Relaxed structures from a DFT study of these cases:
- dichlorobis(cyclopentadienyl)hafnium adsorbed on a full inhibitor layer of bis(dimethylamino)dimethylsilane (bound by SiMe2(NMe2)2 → SiC6H17N2* + ½ H2; 1.9 per nm²) on bare Ru(0001)
- the reaction HfCp2Cl2 → Hf(C5H5)2Cl* + Cl* (HfCp2Cl2 = dichlorobis(cyclopentadienyl)hafnium) at a full inhibitor layer of bis(dimethylamino)dimethylsilane (bound by SiMe2(NMe2)2 → SiC6H17N2* + ½ H2; 1.9 per nm²) on bare Ru(0001)
- the reaction HfCp2Cl2 → C10H9Cl2Hf* + H* (by C-H scission; HfCp2Cl2 = dichlorobis(cyclopentadienyl)hafnium) at a full inhibitor layer of bis(dimethylamino)dimethylsilane (bound by SiMe2(NMe2)2 → SiC6H17N2* + ½ H2; 1.9 per nm²) on bare Ru(0001)
- the reaction [C6H17N2Si]* + HfCp2Cl2 → Cl* + [C6H17N2Si]Hf(C5H5)2Cl* (HfCp2Cl2 = dichlorobis(cyclopentadienyl)hafnium) at a full inhibitor layer of bis(dimethylamino)dimethylsilane (bound by SiMe2(NMe2)2 → SiC6H17N2* + ½ H2; 1.9 per nm²) on bare Ru(0001)
- dichlorobis(cyclopentadienyl)hafnium adsorbed on a full inhibitor layer of bis(dimethylamino)dimethylsilane (bound by SiMe2(NMe2)2 → SiC6H17N2* + ½ H2; 1.9 per nm²), less one molecule per cell, on bare Ru(0001)
- the reaction HfCp2Cl2 → Hf(C5H5)2Cl* + Cl* (HfCp2Cl2 = dichlorobis(cyclopentadienyl)hafnium) at a full inhibitor layer of bis(dimethylamino)dimethylsilane (bound by SiMe2(NMe2)2 → SiC6H17N2* + ½ H2; 1.9 per nm²), less one molecule per cell, on bare Ru(0001)

They can include metastable forms and reference structures, such as a clean host or a free molecule. Learned potentials proposed many of the starting structures, and made any amorphous part.

A slab (C28Cl2H61HfN6Ru100Si3), relaxed in r2SCAN+rVV10 with the first 50 atoms held:
201
Lattice="13.485 0 0 -6.7425 11.6784 0 0 0 30" pbc="T T F"
Ru 0 1.557 6
Ru 2.697 1.557 6
Ru 5.394 1.557 6
Ru 8.091 1.557 6
Ru 10.788 1.557 6
Ru -1.349 3.893 6
Ru 1.348 3.893 6
Ru 4.045 3.893 6
Ru 6.742 3.893 6
Ru 9.439 3.893 6
Ru -2.697 6.229 6
Ru 0 6.229 6
Ru 2.697 6.229 6
Ru 5.394 6.229 6
Ru 8.091 6.229 6
Ru -4.046 8.564 6
Ru -1.349 8.564 6
Ru 1.348 8.564 6
Ru 4.045 8.564 6
Ru 6.742 8.564 6
Ru -5.394 10.9 6
Ru -2.697 10.9 6
Ru 0 10.9 6
Ru 2.697 10.9 6
Ru 5.394 10.9 6
Ru 1.348 0.779 8.126
Ru 4.045 0.779 8.126
Ru 6.742 0.779 8.126
Ru 9.439 0.779 8.126
Ru 12.136 0.779 8.126
Ru 0 3.114 8.126
Ru 2.697 3.114 8.126
Ru 5.394 3.114 8.126
Ru 8.091 3.114 8.126
Ru 10.788 3.114 8.126
Ru -1.349 5.45 8.126
Ru 1.348 5.45 8.126
Ru 4.045 5.45 8.126
Ru 6.742 5.45 8.126
Ru 9.439 5.45 8.126
Ru -2.697 7.786 8.126
Ru 0 7.786 8.126
Ru 2.697 7.786 8.126
Ru 5.394 7.786 8.126
Ru 8.091 7.786 8.126
Ru -4.046 10.121 8.126
Ru -1.349 10.121 8.126
Ru 1.348 10.121 8.126
Ru 4.045 10.121 8.126
Ru 6.742 10.121 8.126
Ru 2.691 1.555 10.249
Ru 5.394 1.56 10.249
Ru 8.086 1.555 10.24
Ru 2.705 6.221 10.248
Ru 8.085 6.225 10.249
Ru -1.349 8.583 10.214
Ru -5.398 10.906 10.238
Ru 2.697 10.9 10.246
Ru 5.393 10.903 10.245
Ru -0.009 1.563 10.271
Ru 10.801 1.559 10.252
Ru -1.34 3.881 10.252
Ru 1.346 3.887 10.263
Ru 4.058 3.89 10.258
Ru 6.731 3.899 10.274
Ru 9.444 3.891 10.251
Ru -2.702 6.227 10.254
Ru 0.003 6.231 10.254
Ru 5.398 6.219 10.251
Ru -4.048 8.563 10.253
Ru 1.347 8.561 10.261
Ru 4.042 8.566 10.258
Ru 6.743 8.568 10.251
Ru -2.683 10.9 10.254
Ru -0.013 10.896 10.253
Ru 4.045 0.743 12.289
Ru 6.745 0.736 12.289
Ru 1.392 0.772 12.284
Ru 9.398 0.763 12.266
Ru 2.682 3.091 12.275
Ru 8.1 3.105 12.268
Ru 10.739 3.117 12.34
Ru -1.357 5.438 12.279
Ru 1.351 5.474 12.275
Ru 4.013 5.465 12.347
Ru 9.441 5.468 12.28
Ru -2.713 7.788 12.324
Ru 0.001 7.786 12.324
Ru 2.681 7.796 12.295
Ru 5.383 7.824 12.275
Ru 8.114 7.817 12.278
Ru -4.086 10.145 12.288
Ru 1.382 10.134 12.305
Ru 4.028 10.085 12.288
Ru 6.763 10.096 12.283
Ru 12.132 0.736 12.365
Ru 0.021 3.132 12.411
Ru 5.408 3.087 12.376
Ru 6.769 5.487 12.378
Ru -1.347 10.117 12.416
C -1.397 8.648 13.983
H -0.521 7.871 14.127
H -2.348 7.961 14.129
C 10.416 3.032 14.464
C 3.818 5.566 14.492
H 5.617 7.565 14.549
N 12.11 0.585 14.618
H 3.35 2.799 14.628
N 5.438 3.058 14.647
H -1.356 5.06 14.57
N 6.745 5.738 14.645
H 0.726 0.27 14.691
N -0.166 3.292 14.743
H 7.379 7.755 14.704
H 4.22 10.486 14.702
H 10.003 0.297 14.779
H 4.286 1.306 14.805
H 9.536 2.449 14.758
H 7.515 2.647 14.798
H 2.909 5.066 14.834
H 0.384 5.33 14.83
H 8.823 5.975 14.848
H 3.74 6.603 14.841
H 6.486 10.493 14.822
H 6.454 1.246 14.874
H 10.291 4.035 14.883
H 1.708 10.17 14.918
H -3.678 10.251 14.899
C 6.519 7.15 15.023
C 4.223 2.359 15.105
H 8.255 4.323 15.101
C -0.465 4.694 15.104
C 4.192 11.509 15.109
C 6.554 11.547 15.13
H 1.444 1.983 15.167
C 6.567 2.288 15.195
Si 11.905 2.28 15.171
Si 5.315 4.781 15.161
C 8.019 5.363 15.283
H 1.787 3.701 15.358
C 1.038 2.929 15.513
H 1.623 7.744 15.488
H 0.589 11.271 15.733
Si -1.262 9.143 15.805
H 2.87 -0.001 15.922
C 1.198 10.379 15.878
C -3.493 10.649 15.905
H 6.399 7.257 16.109
H 4.113 2.403 16.199
H -0.645 4.798 16.185
N -2.072 10.624 16.211
H 4.207 11.431 16.204
H 6.611 11.581 16.226
H 6.583 2.319 16.295
N 0.382 9.265 16.309
H 7.987 5.545 16.367
H -1.733 6.749 16.443
C 1.181 8.059 16.448
H 0.828 2.872 16.59
H -3.147 7.773 16.595
H -4.099 10.074 16.627
H 1.974 10.593 16.627
H 0.579 7.235 16.836
C -2.065 7.738 16.765
C 11.821 2.201 17.058
C 5.366 4.777 17.051
H 2.008 8.235 17.148
H 10.827 1.841 17.339
H 5.279 5.811 17.399
H 4.581 0.574 17.528
H 12.563 1.551 17.53
H -1.559 3.199 17.493
H 4.506 4.239 17.457
H 6.269 4.346 17.492
C -1.799 11.218 17.508
Cl 5.236 9.175 17.708
H -0.728 11.219 17.712
H 7.936 7.67 17.757
H -1.891 7.825 17.841
H -2.301 10.692 18.338
C 7.922 7.84 18.822
Cl -5.73 11.566 18.84
H -3.927 9.306 19.098
H 6.211 6.581 19.505
C -4.708 8.702 19.529
H 11.375 0.607 19.592
C 7.003 7.275 19.745
Hf 6.47 9.719 19.696
H 3.315 9.957 19.724
C 4.798 11.5 20.314
C 4.107 10.273 20.383
C 8.384 8.698 20.89
C 7.303 7.788 21.024
C 5.79 11.501 21.326
C 4.689 9.495 21.408
H -0.243 0.612 21.511
H 4.386 8.501 21.698
H -4.642 9.267 21.685
H 6.793 7.54 21.941
C 5.726 10.266 22.003
H 6.356 9.96 22.823

A slab (C28Cl2H61HfN6Ru100Si3), relaxed in r2SCAN+rVV10 with the first 50 atoms held:
201
Lattice="13.485 0 0 -6.7425 11.6784 0 0 0 30" pbc="T T F"
Ru 0 1.557 6
Ru 2.697 1.557 6
Ru 5.394 1.557 6
Ru 8.091 1.557 6
Ru 10.788 1.557 6
Ru -1.349 3.893 6
Ru 1.348 3.893 6
Ru 4.045 3.893 6
Ru 6.742 3.893 6
Ru 9.439 3.893 6
Ru -2.697 6.229 6
Ru 0 6.229 6
Ru 2.697 6.229 6
Ru 5.394 6.229 6
Ru 8.091 6.229 6
Ru -4.046 8.564 6
Ru -1.349 8.564 6
Ru 1.348 8.564 6
Ru 4.045 8.564 6
Ru 6.742 8.564 6
Ru -5.394 10.9 6
Ru -2.697 10.9 6
Ru 0 10.9 6
Ru 2.697 10.9 6
Ru 5.394 10.9 6
Ru 1.348 0.779 8.126
Ru 4.045 0.779 8.126
Ru 6.742 0.779 8.126
Ru 9.439 0.779 8.126
Ru 12.136 0.779 8.126
Ru 0 3.114 8.126
Ru 2.697 3.114 8.126
Ru 5.394 3.114 8.126
Ru 8.091 3.114 8.126
Ru 10.788 3.114 8.126
Ru -1.349 5.45 8.126
Ru 1.348 5.45 8.126
Ru 4.045 5.45 8.126
Ru 6.742 5.45 8.126
Ru 9.439 5.45 8.126
Ru -2.697 7.786 8.126
Ru 0 7.786 8.126
Ru 2.697 7.786 8.126
Ru 5.394 7.786 8.126
Ru 8.091 7.786 8.126
Ru -4.046 10.121 8.126
Ru -1.349 10.121 8.126
Ru 1.348 10.121 8.126
Ru 4.045 10.121 8.126
Ru 6.742 10.121 8.126
Ru 2.692 1.555 10.249
Ru 5.395 1.56 10.249
Ru 8.085 1.555 10.24
Ru 2.705 6.221 10.248
Ru 8.086 6.224 10.25
Ru -1.349 8.583 10.213
Ru -5.399 10.906 10.238
Ru 2.698 10.9 10.245
Ru 5.393 10.903 10.245
Ru -0.009 1.563 10.272
Ru 10.801 1.559 10.252
Ru -1.341 3.881 10.253
Ru 1.345 3.887 10.262
Ru 4.059 3.89 10.257
Ru 6.731 3.9 10.275
Ru 9.444 3.891 10.252
Ru -2.702 6.227 10.253
Ru 0.002 6.231 10.254
Ru 5.399 6.22 10.251
Ru -4.048 8.563 10.252
Ru 1.347 8.561 10.26
Ru 4.042 8.566 10.258
Ru 6.743 8.568 10.251
Ru -2.683 10.899 10.254
Ru -0.014 10.895 10.253
Ru 4.045 0.744 12.289
Ru 6.746 0.734 12.289
Ru 1.392 0.772 12.284
Ru 9.397 0.764 12.265
Ru 2.683 3.089 12.274
Ru 8.1 3.106 12.268
Ru 10.74 3.118 12.342
Ru -1.358 5.439 12.278
Ru 1.35 5.475 12.276
Ru 4.013 5.463 12.344
Ru 9.441 5.468 12.281
Ru -2.713 7.788 12.323
Ru 0.001 7.786 12.323
Ru 2.681 7.796 12.295
Ru 5.384 7.824 12.275
Ru 8.115 7.817 12.279
Ru -4.086 10.145 12.289
Ru 1.383 10.134 12.304
Ru 4.027 10.085 12.287
Ru 6.763 10.097 12.283
Ru 12.132 0.737 12.366
Ru 0.022 3.131 12.411
Ru 5.407 3.087 12.376
Ru 6.768 5.489 12.382
Ru -1.346 10.116 12.414
C -1.393 8.645 13.982
H -0.516 7.864 14.122
H -2.345 7.958 14.128
C 10.424 3.047 14.469
C 3.805 5.546 14.485
H 5.572 7.556 14.549
N 12.101 0.588 14.619
N 5.456 3.054 14.646
H -1.33 5.063 14.594
H 0.714 0.251 14.709
H 3.375 2.74 14.659
N -0.154 3.284 14.743
N 6.731 5.749 14.655
H 7.329 7.776 14.719
H 4.193 10.5 14.691
H 9.99 0.32 14.774
H 4.354 1.272 14.812
H 9.543 2.469 14.767
H 7.542 2.704 14.763
H 2.902 5.029 14.82
H 0.414 5.317 14.83
H 3.711 6.578 14.843
H 6.457 10.484 14.822
H 6.527 1.272 14.864
H 10.305 4.052 14.884
H 8.801 6.027 14.878
H -3.665 10.242 14.903
H 1.718 10.162 14.913
C 6.477 7.158 15.031
H 1.449 1.959 15.139
C 4.267 2.322 15.119
H 8.268 4.365 15.129
C -0.435 4.687 15.114
C 4.174 11.521 15.104
C 6.534 11.535 15.137
C 6.614 2.318 15.178
Si 11.909 2.284 15.173
Si 5.307 4.775 15.157
C 8.007 5.4 15.307
H 1.806 3.671 15.351
C 1.051 2.902 15.501
H 1.646 7.739 15.496
H 0.597 11.263 15.728
Si -1.251 9.135 15.803
C 1.208 10.372 15.873
C -3.478 10.646 15.906
H -3.854 11.676 15.917
H 6.346 7.263 16.116
H 4.176 2.356 16.215
H -0.598 4.787 16.198
N -2.057 10.616 16.213
H 4.187 11.437 16.198
H 6.581 11.562 16.234
H 6.648 2.357 16.278
N 0.393 9.257 16.306
H 7.96 5.582 16.39
H -1.691 6.742 16.475
C 1.196 8.053 16.452
H 0.848 2.833 16.578
H -3.128 7.739 16.568
H -4.086 10.078 16.633
H 1.984 10.586 16.622
H 0.594 7.228 16.836
C -2.051 7.73 16.766
C 5.334 4.772 17.048
C 11.829 2.205 17.061
H 2.016 8.234 17.159
H 10.846 1.82 17.346
H 4.49 4.199 17.441
H 5.193 5.802 17.388
H 4.586 0.554 17.544
H -0.897 1.576 17.533
H -1.576 3.207 17.491
H 6.247 4.383 17.506
C -1.782 11.203 17.512
H 8.069 7.883 17.625
Cl 5.198 9.222 17.742
H -0.71 11.215 17.709
H -1.907 7.842 17.845
H -2.271 10.664 18.343
C 8.02 7.952 18.701
Cl -5.714 11.588 18.809
H 6.306 6.617 19.207
H -3.852 9.396 19.169
C 7.082 7.291 19.537
C -4.641 8.748 19.516
Hf 6.521 9.725 19.683
H 11.529 0.686 19.769
H 3.374 10.089 19.809
C 4.937 11.533 20.441
C 4.196 10.335 20.462
C 7.328 7.69 20.866
C 8.406 8.615 20.854
C 4.77 9.475 21.425
C 5.955 11.434 21.424
H -0.041 0.505 21.634
H 6.788 7.356 21.738
H 4.43 8.481 21.67
H -4.649 9.107 21.714
C 5.851 10.17 22.036
H 6.483 9.792 22.824

A slab (C18H51N6Ru100Si3), relaxed in r2SCAN+rVV10 with the first 50 atoms held:
178
Lattice="13.485 0 0 -6.7425 11.6784 0 0 0 25" pbc="T T F"
Ru 0 1.557 6
Ru 2.697 1.557 6
Ru 5.394 1.557 6
Ru 8.091 1.557 6
Ru 10.788 1.557 6
Ru -1.349 3.893 6
Ru 1.348 3.893 6
Ru 4.045 3.893 6
Ru 6.742 3.893 6
Ru 9.439 3.893 6
Ru -2.697 6.229 6
Ru 0 6.229 6
Ru 2.697 6.229 6
Ru 5.394 6.229 6
Ru 8.091 6.229 6
Ru -4.046 8.564 6
Ru -1.349 8.564 6
Ru 1.348 8.564 6
Ru 4.045 8.564 6
Ru 6.742 8.564 6
Ru -5.394 10.9 6
Ru -2.697 10.9 6
Ru 0 10.9 6
Ru 2.697 10.9 6
Ru 5.394 10.9 6
Ru 1.348 0.779 8.126
Ru 4.045 0.779 8.126
Ru 6.742 0.779 8.126
Ru 9.439 0.779 8.126
Ru 12.136 0.779 8.126
Ru 0 3.114 8.126
Ru 2.697 3.114 8.126
Ru 5.394 3.114 8.126
Ru 8.091 3.114 8.126
Ru 10.788 3.114 8.126
Ru -1.349 5.45 8.126
Ru 1.348 5.45 8.126
Ru 4.045 5.45 8.126
Ru 6.742 5.45 8.126
Ru 9.439 5.45 8.126
Ru -2.697 7.786 8.126
Ru 0 7.786 8.126
Ru 2.697 7.786 8.126
Ru 5.394 7.786 8.126
Ru 8.091 7.786 8.126
Ru -4.046 10.121 8.126
Ru -1.349 10.121 8.126
Ru 1.348 10.121 8.126
Ru 4.045 10.121 8.126
Ru 6.742 10.121 8.126
Ru 2.698 1.557 10.244
Ru 8.085 1.56 10.248
Ru 1.346 3.887 10.249
Ru -2.694 6.225 10.244
Ru -4.03 8.561 10.214
Ru -1.345 8.568 10.248
Ru 1.346 8.565 10.244
Ru 4.043 8.567 10.247
Ru 6.751 8.569 10.247
Ru -5.398 10.913 10.234
Ru 2.696 10.901 10.247
Ru 5.393 10.902 10.244
Ru -0.011 1.559 10.266
Ru 5.395 1.566 10.258
Ru 10.799 1.559 10.251
Ru -1.344 3.881 10.256
Ru 4.057 3.896 10.268
Ru 6.731 3.907 10.286
Ru 9.442 3.889 10.255
Ru -0.003 6.228 10.251
Ru 2.705 6.22 10.254
Ru 5.395 6.218 10.251
Ru 8.09 6.228 10.269
Ru -2.679 10.903 10.261
Ru -0.009 10.902 10.258
Ru 1.383 0.761 12.274
Ru 4.028 0.794 12.284
Ru 6.761 0.772 12.285
Ru 9.4 0.766 12.268
Ru 2.701 3.082 12.274
Ru 8.097 3.117 12.284
Ru 9.447 5.444 12.285
Ru -1.359 5.484 12.278
Ru 1.336 5.482 12.276
Ru -2.696 7.789 12.349
Ru 0.019 7.753 12.28
Ru 2.668 7.806 12.289
Ru 5.384 7.826 12.272
Ru 8.14 7.82 12.284
Ru -4.049 10.142 12.3
Ru 1.368 10.13 12.291
Ru 4.029 10.081 12.277
Ru 6.728 10.121 12.269
Ru 12.119 0.723 12.38
Ru 0.018 3.104 12.369
Ru 5.396 3.108 12.405
Ru 10.756 3.126 12.362
Ru 4.007 5.468 12.354
Ru 6.762 5.51 12.388
Ru -1.301 10.103 12.396
C -3.759 8.676 14.013
H -4.036 9.812 14.127
H 5.306 7.588 14.438
H -4.662 8.168 14.404
C 10.559 3.153 14.52
C 3.761 5.553 14.507
N 0.019 3.083 14.644
H 7.659 3.201 14.574
H 9.81 0.543 14.675
N 11.951 0.549 14.659
H -0.98 4.93 14.7
H 0.779 5.053 14.747
N 6.672 5.955 14.709
H 7.001 8.055 14.675
H 3.829 10.624 14.702
H 5.679 0.303 14.79
H 4.024 1.761 14.834
H 2.085 3.145 14.75
N 5.568 3.221 14.768
H 2.919 4.935 14.828
N -1.258 9.911 14.77
H 1.449 1.525 14.866
H 6.962 1.626 14.885
H 9.642 2.66 14.854
H 10.517 4.182 14.893
H 8.761 6.232 14.854
H 3.528 6.568 14.85
H 0.491 8.708 14.891
H 6.06 10.324 14.851
H 0.776 10.449 14.881
H -6.252 11.63 14.922
H -0.825 6.905 15.027
C 6.236 7.343 14.981
H -2.71 11.417 15.017
C 6.881 2.682 15.146
C -0.079 4.477 15.11
C 3.911 11.653 15.082
Si 12 2.265 15.181
C 1.274 2.553 15.18
Si 5.31 4.928 15.232
C 6.235 11.338 15.236
Si -2.467 8.684 15.335
C 0.111 9.661 15.261
C -1.668 11.22 15.279
C 7.953 5.764 15.426
C 4.498 2.484 15.495
H 8.204 4.716 15.533
H 3.724 3.17 15.835
C -1.56 7.141 15.796
H -2.271 6.314 15.854
H -5.056 9.831 15.926
H 6.029 7.498 16.052
H 7.085 2.802 16.221
H -0.102 4.54 16.208
H 3.832 11.623 16.179
H 1.314 2.629 16.278
H 6.172 11.314 16.334
H 4.905 1.991 16.382
H 7.91 6.218 16.425
H 0.148 9.674 16.362
H -1.546 11.293 16.37
H -1.05 7.219 16.759
N -3.246 9.219 16.801
C -4.483 9.967 16.842
H -4.316 11.051 16.978
C 12.076 2.223 17.068
C 5.371 4.96 17.124
H -0.525 1.729 17.478
H 11.198 1.707 17.464
H -1.438 3.238 17.472
H 6.258 4.477 17.542
H 5.363 5.989 17.49
H 4.496 4.471 17.557
H -5.106 9.629 17.681
H -1.599 8.775 18.037
C -2.55 9.305 18.069
H -2.339 10.349 18.35
H -3.151 8.869 18.878

A slab (C28Cl2H61HfN6Ru100Si3), relaxed in r2SCAN+rVV10 with the first 50 atoms held:
201
Lattice="13.485 0 0 -6.7425 11.6784 0 0 0 30" pbc="T T F"
Ru 0 1.557 6
Ru 2.697 1.557 6
Ru 5.394 1.557 6
Ru 8.091 1.557 6
Ru 10.788 1.557 6
Ru -1.349 3.893 6
Ru 1.348 3.893 6
Ru 4.045 3.893 6
Ru 6.742 3.893 6
Ru 9.439 3.893 6
Ru -2.697 6.229 6
Ru 0 6.229 6
Ru 2.697 6.229 6
Ru 5.394 6.229 6
Ru 8.091 6.229 6
Ru -4.046 8.564 6
Ru -1.349 8.564 6
Ru 1.348 8.564 6
Ru 4.045 8.564 6
Ru 6.742 8.564 6
Ru -5.394 10.9 6
Ru -2.697 10.9 6
Ru 0 10.9 6
Ru 2.697 10.9 6
Ru 5.394 10.9 6
Ru 1.348 0.779 8.126
Ru 4.045 0.779 8.126
Ru 6.742 0.779 8.126
Ru 9.439 0.779 8.126
Ru 12.136 0.779 8.126
Ru 0 3.114 8.126
Ru 2.697 3.114 8.126
Ru 5.394 3.114 8.126
Ru 8.091 3.114 8.126
Ru 10.788 3.114 8.126
Ru -1.349 5.45 8.126
Ru 1.348 5.45 8.126
Ru 4.045 5.45 8.126
Ru 6.742 5.45 8.126
Ru 9.439 5.45 8.126
Ru -2.697 7.786 8.126
Ru 0 7.786 8.126
Ru 2.697 7.786 8.126
Ru 5.394 7.786 8.126
Ru 8.091 7.786 8.126
Ru -4.046 10.121 8.126
Ru -1.349 10.121 8.126
Ru 1.348 10.121 8.126
Ru 4.045 10.121 8.126
Ru 6.742 10.121 8.126
Ru 8.081 1.554 10.242
Ru 10.799 1.558 10.243
Ru -2.701 6.236 10.238
Ru 0 6.224 10.246
Ru 5.401 6.219 10.242
Ru -4.036 8.578 10.247
Ru -1.359 8.575 10.242
Ru 1.352 8.565 10.234
Ru 4.048 8.565 10.242
Ru 6.743 8.575 10.24
Ru 2.704 10.901 10.246
Ru -0.009 1.557 10.289
Ru 2.69 1.553 10.253
Ru 5.39 1.554 10.25
Ru -1.341 3.873 10.252
Ru 1.344 3.887 10.253
Ru 4.062 3.894 10.251
Ru 6.733 3.905 10.269
Ru 9.437 3.886 10.257
Ru 2.702 6.224 10.253
Ru 8.078 6.227 10.267
Ru -5.388 10.903 10.262
Ru -2.691 10.895 10.287
Ru -0.009 10.895 10.272
Ru 5.398 10.917 10.28
Ru -1.344 5.45 12.247
Ru 1.357 0.768 12.3
Ru 4.032 0.784 12.289
Ru 6.744 0.754 12.276
Ru 9.402 0.788 12.279
Ru 2.709 3.08 12.27
Ru 8.086 3.106 12.269
Ru 10.753 3.165 12.321
Ru 4.005 5.423 12.31
Ru 9.422 5.437 12.277
Ru 1.341 5.472 12.263
Ru -2.714 7.723 12.316
Ru 0.011 7.772 12.269
Ru 2.699 7.79 12.288
Ru 5.419 7.797 12.271
Ru 8.078 7.805 12.251
Ru 1.355 10.15 12.265
Ru 4.058 10.086 12.299
Ru 6.742 10.135 12.28
Ru 12.098 0.793 12.406
Ru 0.029 3.127 12.4
Ru 5.41 3.074 12.37
Ru 6.73 5.489 12.399
Ru -4.057 10.129 12.394
Ru -1.322 10.099 12.405
H -0.427 7.601 14.21
H 9.547 1.295 14.343
H 6.148 7.88 14.346
C 10.533 3.648 14.418
C 3.513 5.057 14.375
C -2.87 7.278 14.43
Cl 3.139 9.004 14.401
H 2.839 4.199 14.51
H 8.159 8.226 14.533
H 4.731 1.129 14.6
N 5.588 3.012 14.642
H 7.678 3.217 14.557
H 0.842 8.834 14.634
N 11.625 0.95 14.714
H 1.791 2.261 14.7
H 10.644 4.704 14.682
H -0.786 5.28 14.675
H -3.814 6.798 14.683
N -1.128 9.582 14.706
H 7.284 9.744 14.697
N -4.103 9.926 14.719
H 7.102 1.558 14.764
N -0.034 3.307 14.762
H 9.578 3.331 14.842
H 0.958 5.182 14.845
N 6.381 5.793 14.777
H 3.01 5.919 14.829
H -2.087 6.625 14.821
C -0.16 8.476 14.846
H 3.245 11.298 14.815
H 1.929 0.205 14.858
H 4.675 7.077 14.9
C 10.194 0.67 14.99
C 5.751 7.112 15.04
H 3.622 2.396 15.113
C 6.931 2.597 15.063
H 8.311 4.988 15.149
C 8.158 9.19 15.05
H 0.345 11.018 15.103
H 13.448 0.015 15.155
C 4.644 2.042 15.201
Si 11.847 2.664 15.197
Si 5.094 4.636 15.177
C 0.016 4.728 15.164
Si -2.713 8.914 15.194
H 5.298 10.641 15.246
C 1.065 2.588 15.449
C -4.17 11.21 15.427
C 5.671 11.642 15.473
H -3.19 11.664 15.484
C 7.6 5.669 15.607
C -0.584 10.653 15.555
H -1.272 11.482 15.634
H 8.079 6.639 15.694
H -0.147 8.07 15.871
H 9.915 0.906 16.028
H 0.709 1.706 15.979
H 5.943 7.456 16.063
H 8.058 9.022 16.135
H 7.067 2.687 16.152
H 1.55 3.236 16.185
H 4.865 1.83 16.258
H -0.076 4.839 16.255
H -4.561 11.081 16.445
H 12.347 0.134 16.556
H 7.372 5.336 16.626
H -0.371 10.281 16.563
H 1.924 10.136 16.756
C 11.781 2.714 17.086
C 4.979 4.541 17.053
C -2.7 8.913 17.083
H 2.371 5.701 17.227
H 4.061 4.021 17.339
H -1.817 3.753 17.409
H 10.914 2.173 17.476
H 5.81 4.015 17.531
H 4.937 5.543 17.487
H -1.846 8.341 17.456
H -3.595 8.424 17.476
H -2.646 9.911 17.527
H -0.82 2.313 17.587
H 0.158 7.108 17.747
C 2.123 10.195 17.815
H 4.288 10.722 17.879
C 2.053 6.038 18.204
C 3.363 10.566 18.411
C 0.884 6.785 18.477
Cl 5.212 7.902 18.823
H 0.151 9.748 18.777
C 1.191 10.022 18.881
Hf 2.84 8.236 19.032
C 2.733 5.834 19.43
H 3.675 5.324 19.552
C 3.208 10.579 19.81
C 0.837 7.046 19.864
C 1.87 10.228 20.111
H 0.069 7.607 20.375
C 1.997 6.487 20.467
H 3.987 10.77 20.532
H 1.437 10.164 21.098
H 2.22 6.464 21.522
